Relaxed structures: amorphous Ti50Si34Al16 oxide

A learned potential made each cell by melting and quenching, and DFT then relaxed it at 0 K.

A cell of the glass, with its volume free (Al6O67Si12Ti17), relaxed in r2SCAN+rVV10:
102
Lattice="10.9595 0 0 0 10.9595 0 0 0 10.9595" pbc="T T T"
O 1.978 10.796 0.276
O 3.541 2.505 0.39
O 1.796 4.677 0.537
O 3.814 8.206 0.492
O 0.484 1.801 0.584
O 8.493 2.65 0.599
Si 10.417 7.026 0.594
O 8.874 7.531 0.672
Ti 2.093 9.063 0.828
O 9.13 10.209 0.863
Al 5.446 8 1.135
O 0.534 8.116 1.079
Ti 7.52 6.093 1.273
O 10.333 5.695 1.55
O 5.81 6.365 1.604
O 5.971 2.661 1.883
Ti 4.298 2.006 1.993
Ti 0.852 4.822 2.08
O 4.57 0.273 2.159
Si 0.413 1.691 2.227
Ti 7.716 2.62 2.237
O 7.735 4.508 2.238
O 6.232 9.008 2.354
Si 8.915 10.742 2.363
O 7.489 0.58 2.488
O 2.405 9.366 2.616
O 9.987 0.974 2.657
O 0.38 3.214 2.751
O 1.695 0.935 2.88
Al 5.966 10.73 3.092
O 1.473 5.946 3.343
O 7.888 6.648 3.292
O 8.933 9.527 3.44
O 3.717 2.888 3.506
Si 1.968 10.48 3.69
Al 7.632 4.914 3.994
Ti 7.119 8.164 4.028
O 8.23 3.185 4.126
O 5.731 1.288 4.403
O 0.557 10.11 4.393
O 5.892 4.486 4.601
O 6.41 9.902 4.624
Si 0.766 6.353 4.744
O 10.646 7.55 4.669
Ti 4.914 2.846 4.838
O 3.101 10.61 4.846
O 5.807 7.269 4.872
Ti 10.039 9.249 4.982
O 8.379 0.705 5.346
O 0.009 5.034 5.328
O 8.327 8.268 5.603
Al 8.456 2.425 5.7
O 7.872 5.484 5.731
O 1.93 6.818 5.739
Ti 6.734 0.252 5.872
Ti 5.732 5.818 5.97
O 3.987 2.595 6.378
Si 3.35 10.396 6.443
O 1.33 2.964 6.462
O 4.115 5.648 6.504
O 6.853 2.375 6.576
O 9.679 3.166 6.642
Si 0.076 3.991 6.577
O 10.077 10.032 6.69
Ti 8.287 6.852 6.789
O 4.89 10.686 6.814
O 2.909 8.908 6.946
Si 1.963 7.594 7.131
O 2.432 0.48 7.29
Ti 2.607 2.284 7.49
O 6.617 6.988 7.529
O 0.487 8.022 7.626
O 7.242 10.661 7.603
O 5.66 4.311 7.907
O 0.442 4.866 7.926
Si 6.338 2.854 8.089
Al 4.094 5.243 8.245
O 9.181 6.135 8.161
O 2.685 6.686 8.286
Ti 10.535 9.486 8.291
O 5.419 1.632 8.702
Ti 5.853 10.759 8.657
O 3.104 3.866 8.781
O 4.981 8.909 8.908
Si 10.343 5.421 9.02
O 7.637 2.956 9.055
Al 6.04 7.419 9.126
O 8.994 8.876 9.097
O 1.693 1.893 9.375
O 10.94 10.889 9.437
O 4.732 6.336 9.509
Ti 3.485 7.954 9.519
O 9.877 4.091 9.83
O 1.969 8.743 9.815
O 10.882 6.518 10.076
O 6.825 10.425 10.207
Si 8.369 3.677 10.291
Si 0.989 0.762 10.353
Ti 2.373 3.357 10.389
Ti 8.124 9.232 10.644
O 7.623 5.069 10.688
O 6.655 7.893 10.705

A cell of the glass, with its volume free (Al6O65Si11Ti17), relaxed in r2SCAN+rVV10:
99
Lattice="10.6772 0 0 0 10.6772 0 0 0 10.6772" pbc="T T T"
O 1.517 10.528 0.235
Ti 1.743 2.236 0.286
O 1.742 4.134 0.272
O 7.604 2.238 0.775
O 10.079 8.933 0.773
O 4.478 9.771 0.794
Si 1.926 5.587 0.881
Ti 10.099 7.024 0.992
Si 5.874 9.027 0.971
O 3.427 5.966 1.349
O 3.077 2.114 1.448
O 0.445 1.946 1.542
O 7.355 4.915 1.73
O 5.786 7.581 1.734
O 6.986 9.917 1.817
O 8.533 7.394 1.923
O 0.78 5.776 2.134
Ti 7.053 3.14 2.178
O 5.255 3.113 2.272
Al 9.365 9.031 2.549
Ti 6.924 6.437 2.552
O 9.438 0.119 2.684
Si 3.727 2.817 2.755
Si 10.315 1.476 2.867
Si 3.772 5.741 2.95
O 0.013 7.909 3.024
O 9.308 2.783 3.097
O 3.056 4.276 3.174
O 5.296 5.554 3.492
Ti 7.093 10.418 3.53
O 6.947 1.62 3.555
Si 0.32 6.443 3.619
O 3.13 7.037 3.653
O 3.521 1.897 4.038
O 9.723 5.512 3.987
O 8.342 9 4.082
O 5.614 9.768 4.135
O 0.457 1.321 4.266
O 7.264 3.951 4.267
O 7.251 6.671 4.408
Ti 9.154 3.83 4.582
O 1.796 9.436 4.723
O 1.14 6.497 5.037
Si 6.928 2.24 5.092
Al 5.858 4.93 5.175
Si 8.002 7.836 5.235
Ti 2.664 7.966 5.191
Ti 0.81 0.06 5.597
O 5.538 2.972 5.564
Al 4.009 2.076 5.665
O 6.977 0.616 5.807
O 8.374 2.489 5.81
O 10.436 3.971 5.912
O 4.414 8.273 5.909
O 4.135 5.313 5.962
O 9.371 7.335 5.988
Ti 5.507 9.898 6.04
O 4.355 0.504 6.288
O 7.085 8.566 6.333
O 9.968 9.98 6.309
Ti 0.019 5.788 6.511
O 6.762 5.206 6.664
O 1.812 0.505 6.96
O 3.158 2.835 7.005
O 2.32 8.04 7.026
Ti 8.506 0.902 7.17
O 10.137 1.739 7.368
Ti 3.352 4.73 7.425
O 1.36 4.784 7.451
Ti 9.668 8.569 7.645
Ti 4.147 8.001 7.798
Ti 10.671 3.343 7.927
O 9.486 4.977 7.878
O 0.245 7.042 7.884
O 5.324 9.447 7.96
Al 2.542 1.584 8.113
Si 6.159 5.364 8.14
O 8.326 9.899 8.169
O 5.707 6.962 8.301
O 4.852 4.447 8.429
O 7.705 1.672 8.514
O 8.45 7.47 8.478
Ti 7.004 8.581 8.524
O 3.109 6.379 8.583
Ti 1.73 7.552 8.884
O 1.283 2.512 9.001
O 0.263 9.148 9.039
O 7.235 4.995 9.307
O 3.071 8.847 9.257
Si 8.825 4.9 9.363
O 3.288 1.123 9.601
O 9.451 3.389 9.641
Al 8.562 1.864 10.055
O 9.721 0.593 10.225
O 6.663 8.777 10.258
Si 0.048 10.06 10.395
Al 3.221 10.237 10.378
O 9.446 5.875 10.505
O 1.276 6.825 10.66

A cell of the glass, with its volume free (Al4O64Si12Ti17), relaxed in r2SCAN+rVV10:
97
Lattice="10.596 0 0 0 10.596 0 0 0 10.596" pbc="T T T"
Ti 9.499 5.03 0.118
O 8.77 3.404 0.261
O 7.771 1.058 0.377
Si 3.97 5.576 0.457
O 5.603 10.37 0.631
O 1.669 8.416 0.72
O 8.19 8.748 0.9
O 2.912 0.441 0.961
Ti 1.22 10.164 0.974
Si 1.763 3.507 1.208
O 3.106 4.428 1.162
O 0.486 4.474 1.47
O 4.55 6.649 1.506
O 9.717 6.48 1.586
Ti 6.494 0.906 1.778
Si 8.478 7.52 1.926
O 7.201 6.527 1.978
O 5.109 2.122 2.055
O 2.016 2.47 2.441
Si 5.723 6.53 2.598
O 0.582 10.223 2.576
Ti 3.432 1.356 2.705
Al 10.556 5.413 2.886
O 9.807 1.952 3.105
O 5.475 5.019 3.182
O 6.616 0.003 3.269
O 8.865 8.155 3.323
O 3.456 10.304 3.421
O 7.34 2.695 3.455
O 5.592 7.898 3.45
O 9.231 4.559 3.577
Ti 5.634 3.317 3.656
Al 10.425 0.524 3.874
Si 8.932 3.028 3.886
O 1.252 5.652 3.996
Ti 4.154 8.794 4.131
O 4.148 2.216 4.29
O 3.013 7.465 4.388
O 9.026 10.322 4.594
Al 7.31 0.048 4.893
Si 8.902 8.477 4.905
Si 2.306 6.168 5.083
O 0.997 0.748 5.172
O 8.518 6.849 5.414
O 9.162 2.67 5.495
O 5.665 3.678 5.524
O 5.695 6.264 5.536
O 10.429 8.508 5.502
O 3.427 5.085 5.634
O 7.45 9.012 5.636
O 4.892 9.176 5.739
O 6.373 1.082 5.912
Ti 4.775 1.847 6.101
Si 4.955 4.985 6.223
Ti 6.144 7.771 6.333
O 3.497 0.585 6.369
O 1.702 6.737 6.492
O 0.421 4.533 6.645
Ti 1.614 0.565 6.786
Si 8.661 6.237 6.904
Ti 9.824 3.317 7.037
O 2.22 9.249 6.965
Ti 0.616 8.318 7.095
O 8.513 4.65 7.195
O 0.995 2.218 7.551
O 4.212 2.821 7.569
O 9.965 6.885 7.596
O 7.356 6.961 7.645
Ti 4.053 9.469 7.592
O 4.943 7.818 7.704
O 10.577 10.193 7.672
O 5.418 5.015 7.798
Ti 1.109 5.624 8.025
O 2.431 4.501 8.452
O 5.212 10.53 8.559
O 2.624 0.73 8.732
O 9.165 1.725 8.766
Ti 2.402 2.662 8.797
O 1.246 7.538 8.846
Si 9.685 0.115 8.938
Al 5.21 3.527 8.943
O 8.3 9.841 8.965
O 6.796 2.841 9.151
Ti 6.439 6.288 9.193
O 10.511 4.891 9.302
O 3.392 9.069 9.452
Ti 4.021 0.507 9.936
O 4.169 2.349 9.943
Si 8.064 2.286 9.917
Si 2.375 7.918 9.947
O 7.96 5.816 9.964
O 6.203 7.895 9.956
O 3.079 6.481 10.087
O 5.213 4.944 10.2
O 10.571 0.002 10.281
Ti 7.058 9.449 10.259
O 1.519 2.747 10.398

A cell of the glass, with its volume free (Al6O65Si11Ti17), relaxed in r2SCAN+rVV10:
99
Lattice="10.6638 0 0 0 10.6638 0 0 0 10.6638" pbc="T T T"
Al 2.114 1.35 0.068
O 9.238 3.337 0.082
Si 7.229 7.902 0.227
O 10.485 5.553 0.415
O 1.788 10.381 0.699
Ti 7.651 2.986 0.844
O 6.09 4.47 0.795
O 8.192 6.707 0.777
Ti 4.05 7.72 0.933
O 9.707 10.142 0.985
O 7.84 1.196 1.243
O 6.988 9.182 1.159
O 1.611 2.526 1.329
O 5.288 0.459 1.563
O 4.131 6.022 1.581
Ti 0.664 9.086 1.745
O 4.015 3.369 1.876
Si 4.941 4.67 1.945
O 10.248 7.581 2.009
O 2.449 8.164 1.956
O 8.177 4.355 2.247
O 4.869 8.564 2.396
Si 2.664 2.808 2.548
Ti 9.101 6.203 2.462
Ti 9.288 0.305 2.656
Ti 6.108 10.004 2.721
O 9.523 2.12 2.919
O 0.211 10.079 3.146
O 3.096 1.404 3.249
O 7.904 10.129 3.324
O 5.516 4.815 3.438
O 2.02 3.833 3.567
O 10.059 5.1 3.617
O 8.051 7 3.688
Ti 3.363 8.147 3.737
Ti 8.68 3.44 3.772
O 6.981 2.65 4.042
O 2.846 9.714 4.445
Al 0.678 4.323 4.466
O 2.359 6.851 4.543
O 5.703 10.489 4.491
Si 2.782 0.653 4.643
Si 6.115 3.913 4.65
O 4.878 7.749 4.707
O 1.32 1.151 5.072
O 10.191 3.091 5.112
O 7.463 4.74 5.148
O 9.446 0.525 5.439
Ti 7.868 6.512 5.449
Si 10.608 1.631 5.715
O 4.994 3.669 5.742
O 3.827 1.083 5.836
O 1.333 4.783 6.009
Ti 5.618 0.096 6.242
O 9.447 6.128 6.264
Ti 2.143 6.543 6.336
Si 5.077 7.715 6.305
O 8.897 8.5 6.258
O 6.508 7.002 6.561
Si 8.928 10.125 6.605
O 0.867 7.78 6.689
Al 4.278 2.531 6.828
O 5.075 9.221 6.944
O 7.451 0.022 7.035
O 3.794 6.986 6.955
Si 9.983 7.468 7.041
O 0.279 1.995 7.261
O 5.581 1.587 7.513
O 8.12 2.745 7.558
Ti 1.307 3.829 7.621
O 2.856 3.022 7.692
O 10.093 10.096 7.684
O 2.023 5.605 8.111
Al 7.142 1.435 8.435
Al 0.079 0.786 8.611
O 9.892 7.048 8.596
O 10.516 4.163 8.792
O 1.686 10.433 8.774
Ti 8.532 3.819 8.873
O 7.5 5.279 9.027
O 4.463 5.152 9.21
O 8.883 0.852 9.293
Si 2.972 5.664 9.445
O 6.324 0.254 9.763
O 0.787 1.977 9.767
O 7.031 2.779 9.789
O 8.265 8.616 9.845
Al 6.005 5.416 9.914
Ti 2.184 9.237 9.906
O 2.964 7.221 10.005
O 3.787 1.332 10.248
O 2.134 4.56 10.327
Ti 9.905 7.134 10.387
O 0.617 8.364 10.439
O 5.845 7.158 10.493
O 4.136 9.424 10.472
Si 4.908 0.249 10.636
Ti 0.482 3.821 10.603
Ti 8.191 10.476 10.587

A cell of the glass, with its volume free (Al6O67Si12Ti17), relaxed in r2SCAN+rVV10:
102
Lattice="10.7085 0 0 0 10.7085 0 0 0 10.7085" pbc="T T T"
O 2.258 8.952 0.033
O 0.677 1.29 0.096
Ti 1.982 4.784 0.256
Al 3.958 8.49 0.308
O 10.625 8.7 0.288
O 3.258 3.091 0.54
O 7.368 0.497 0.648
O 4.912 9.899 0.825
Ti 1.116 10.467 0.879
O 0.563 3.975 1.023
O 5.448 4.786 0.994
O 9.145 2.458 1.089
O 9.307 6.333 1.516
Ti 9.385 4.592 1.641
O 5.726 2.16 1.84
O 2.761 5.556 1.809
Al 10.175 7.8 1.778
O 2.502 0.278 1.918
Ti 7.632 1.883 1.877
Ti 4.381 3.287 2.031
O 3.633 8.091 2.109
O 10.572 10.521 2.176
O 7.581 4.085 2.309
Si 6.304 5.126 2.406
O 1.022 7.563 2.528
O 6.707 6.634 2.598
Si 2.51 6.971 2.633
O 8.837 8.758 2.59
Ti 4.566 9.812 2.773
O 6.224 9.432 2.959
O 8.256 0.757 3.175
O 10.202 4.524 3.224
Si 9.341 10.265 3.171
O 3.146 3.04 3.35
Al 7.29 8.093 3.278
O 5.114 4.568 3.405
Ti 2.224 1.142 3.617
O 4.258 0.672 3.687
O 0.667 2.102 3.69
O 2.931 6.506 4.135
Si 0.204 3.55 4.266
O 1.704 10.193 4.327
Ti 3.203 4.705 4.436
O 9.832 9.915 4.654
O 1.511 4.349 4.825
O 4.381 9.29 4.869
O 7.474 8.148 4.968
O 9.779 3.402 5.393
Si 0.553 9.787 5.387
Al 4.28 0.454 5.494
O 2.745 1.504 5.495
O 5.202 6.65 5.489
Si 4.527 8.086 5.913
O 0.756 8.268 5.947
O 5.534 1.517 6.186
O 3.704 4.714 6.289
Si 7.396 8.716 6.43
O 0.516 0.175 6.604
O 6.252 4.269 6.58
Si 5.167 5.441 6.596
O 7.901 10.236 6.638
O 3.205 7.828 6.81
O 8.112 2.271 6.912
O 5.727 8.65 6.981
Ti 1.884 1.283 7.134
O 0.941 2.987 7.075
Si 1.623 7.531 7.101
O 3.64 10.651 7.089
Ti 9.657 3.32 7.171
Ti 6.362 2.546 7.307
O 1.448 5.929 7.308
O 8.042 7.754 7.521
O 9.092 4.889 7.835
O 3.211 2.643 7.949
Ti 2.085 4.29 7.855
Ti 8.557 0.568 8.019
O 5.211 6.253 8.021
O 1.153 8.237 8.492
O 6.907 0.941 8.741
O 9.783 2.079 8.705
Al 5.497 7.927 8.719
Si 3.576 10.546 8.687
O 2.07 0.371 8.863
O 9.221 9.996 9.031
O 5.649 3.409 9.117
Al 8.529 8.4 9.062
O 4.216 9.129 9.158
Si 8.747 5.534 9.3
O 1.104 3.878 9.373
O 3.458 4.752 9.417
Ti 4.02 2.763 9.547
O 4.532 0.888 9.559
O 7.139 5.682 9.614
O 9.396 6.98 9.56
O 6.825 8.847 9.604
Ti 5.39 5.358 9.879
Si 1.081 7.978 10.078
Ti 6.21 10.565 10.236
O 9.238 4.404 10.343
O 4.86 7.108 10.325
Ti 10.45 2.749 10.351
O 1.393 6.45 10.442

A cell of the glass, with its volume free (Al4O64Si12Ti17), relaxed in r2SCAN+rVV10:
97
Lattice="10.7485 0 0 0 10.7485 0 0 0 10.7485" pbc="T T T"
O 5.203 3.265 0.207
Ti 5.28 1.347 0.519
O 6.153 10.396 0.513
O 2.116 2.671 0.984
O 10.07 2.944 1.185
Ti 9.103 8.135 1.249
Ti 7.676 10.694 1.324
O 2.419 8.538 1.399
Si 5.387 4.258 1.491
O 6.773 5.092 1.471
O 4.125 5.276 1.467
O 6.831 1.733 1.584
O 1.404 0.153 1.736
O 3.936 0.984 1.675
O 8.921 6.424 1.794
O 10.685 8.718 1.847
Ti 3.76 6.988 1.856
Si 2.397 1.425 1.951
Si 1.307 9.393 2.304
O 8.01 9.054 2.373
O 0.53 4.989 2.584
Si 7.841 5.553 2.611
Al 10.171 3.675 2.717
O 5.081 7.681 2.705
O 5.414 3.415 2.892
O 8.575 4.233 3.272
O 2.579 6.622 3.252
O 7.635 0.456 3.369
O 2.008 1.983 3.405
Ti 6.398 2.012 3.539
Si 1.368 5.673 3.731
O 7.281 6.348 3.855
O 1.619 9.235 3.858
Al 5.822 7.136 4.215
O 5.028 1.085 4.329
O 10.298 2.807 4.285
Ti 7.752 9.928 4.7
O 1.73 4.475 4.815
O 0.618 6.719 4.788
Ti 1.399 2.576 4.972
O 7.372 2.677 5.012
O 4.797 6.009 5.021
Al 8.9 3.626 5.124
O 6.364 8.58 5.186
Ti 1.882 8.076 5.303
O 9.471 9.83 5.347
O 3.703 8.51 5.435
Si 4.334 1.322 5.773
O 2.96 2.102 5.754
O 9.766 5.026 5.774
O 7.111 0.217 5.955
O 0.557 0.981 5.967
Ti 0.618 5.278 6.417
Si 4.062 5.966 6.431
O 2.487 6.472 6.405
Si 10.635 10.286 6.367
Ti 5.008 8.917 6.518
O 0.979 9.094 6.522
O 5.316 2.16 6.74
O 4.198 10.682 6.651
Ti 7.072 1.88 6.917
O 0.884 3.408 6.935
O 8.657 3.112 7.074
O 4.179 4.549 7.174
O 4.892 7.109 7.351
Ti 0.761 1.774 7.783
O 10.212 0.107 7.908
O 0.274 6.097 8.043
O 8.437 8.848 8.024
O 8.11 5.63 8.064
O 2.268 1.051 8.162
O 6.576 3.424 8.347
Si 8.065 4.051 8.334
O 7.47 0.77 8.377
O 4.854 9.166 8.474
Ti 3.816 0.033 8.641
Ti 4.745 3.984 8.826
Ti 8.255 7.255 8.913
Ti 8.668 10.386 9.008
Al 5.101 7.35 9.182
O 2.895 3.59 9.276
O 5.022 5.544 9.441
O 4.789 1.25 9.454
O 0.201 2.401 9.564
Si 0.437 6.566 9.579
O 8.752 3.657 9.747
O 1.419 7.857 9.712
O 6.766 7.481 9.752
O 2.832 10.047 10.005
O 9.719 7.105 10.099
Ti 1.562 3.622 10.341
Si 9.553 2.478 10.515
O 0.982 5.355 10.49
Si 2.624 8.559 10.501
O 8.87 1.02 10.612
O 3.941 7.611 10.553
O 8.579 9.42 10.685
